Relaxed crystal structures

TiHg (P4/mmm), relaxed in PBE:
{"group": "P4/mmm", "cell": {"a": 3.043, "c": 4.085}, "sites": [["Ti", "1a", 0, 0, 0], ["Hg", "1d", 0.5, 0.5, 0.5]]}

Ti3Sn (Cmcm), no spin, relaxed in PBE:
{"group": "Cmcm", "cell": {"a": 5.775, "b": 10.512, "c": 4.75}, "sites": [["Sn", "4c", 0, 0.3327, 0.25], ["Ti", "4c", 0, 0.8233, 0.25], ["Ti", "8g", 0.2414, 0.0737, 0.25]]}

TiNb3 (Fm-3m), relaxed in PBE:
{"group": "Fm-3m", "cell": {"a": 6.585}, "sites": [["Ti", "4a", 0, 0, 0], ["Nb", "4b", 0.5, 0.5, 0.5], ["Nb", "8c", 0.25, 0.25, 0.25]]}

TiNb2 (I4/mmm), relaxed in PBE:
{"group": "I4/mmm", "cell": {"a": 3.312, "c": 9.729}, "sites": [["Ti", "2a", 0, 0, 0], ["Nb", "4e", 0, 0, 0.3287]]}

Au2TiIn (Fm-3m), relaxed in PBE:
{"group": "Fm-3m", "cell": {"a": 6.664}, "sites": [["Ti", "4a", 0, 0, 0], ["In", "4b", 0.5, 0.5, 0.5], ["Au", "8c", 0.25, 0.25, 0.25]]}

Ti3Nb5 (Im-3m), relaxed in PBE:
{"group": "Im-3m", "cell": {"a": 6.561}, "sites": [["Nb", "2a", 0, 0, 0], ["Ti", "6b", 0, 0.5, 0.5], ["Nb", "8c", 0.25, 0.25, 0.25]]}

Ti2NbMo (Fm-3m), relaxed in PBE:
{"group": "Fm-3m", "cell": {"a": 6.429}, "sites": [["Nb", "4a", 0, 0, 0], ["Mo", "4b", 0.5, 0.5, 0.5], ["Ti", "8c", 0.25, 0.25, 0.25]]}

Ti2Nb3 (I4/mmm), relaxed in PBE:
{"group": "I4/mmm", "cell": {"a": 3.303, "c": 16.168}, "sites": [["Nb", "2a", 0, 0, 0], ["Nb", "4e", 0, 0, 0.2018], ["Ti", "4e", 0, 0, 0.4003]]}

Ti2Nb3 (C2/m), relaxed in PBE:
{"group": "C2/m", "cell": {"a": 4.564, "b": 4.792, "c": 8.206, "beta": 100.23}, "sites": [["Ti", "4i", 0.3994, 0, 0.8014], ["Nb", "2a", 0, 0, 0], ["Nb", "4i", 0.1959, 0, 0.4021]]}

TiNb3 (P4/mmm), no spin, relaxed in PBE:
{"group": "P4/mmm", "cell": {"a": 3.302, "c": 6.556}, "sites": [["Ti", "1a", 0, 0, 0], ["Nb", "1b", 0, 0, 0.5], ["Nb", "2h", 0.5, 0.5, 0.254]]}

TiNb2 (P4/mmm), relaxed in PBE:
{"group": "P4/mmm", "cell": {"a": 3.293, "c": 9.81}, "sites": [["Nb", "1c", 0.5, 0.5, 0], ["Ti", "2g", 0, 0, 0.1629], ["Nb", "2h", 0.5, 0.5, 0.3356], ["Nb", "1b", 0, 0, 0.5]]}

Ti2TaNb3 (P4/mmm), no spin, relaxed in PBE:
{"group": "P4/mmm", "cell": {"a": 3.296, "c": 9.816}, "sites": [["Nb", "1c", 0.5, 0.5, 0], ["Ti", "2g", 0, 0, 0.1632], ["Nb", "2h", 0.5, 0.5, 0.3337], ["Ta", "1b", 0, 0, 0.5]]}

Ti3TaNb6 (P4mm), relaxed in PBE:
{"group": "P4mm", "cell": {"a": 3.302, "c": 16.336}, "sites": [["Ta", "1a", 0, 0, 0], ["Nb", "1b", 0.5, 0.5, 0.0999], ["Ti", "1a", 0, 0, 0.2024], ["Nb", "1b", 0.5, 0.5, 0.2995], ["Ti", "1a", 0, 0, 0.3966], ["Nb", "1b", 0.5, 0.5, 0.4996], ["Nb", "1a", 0, 0, 0.5985], ["Nb", "1b", 0.5, 0.5, 0.6968], ["Ti", "1a", 0, 0, 0.7993], ["Nb", "1b", 0.5, 0.5, 0.9007]]}
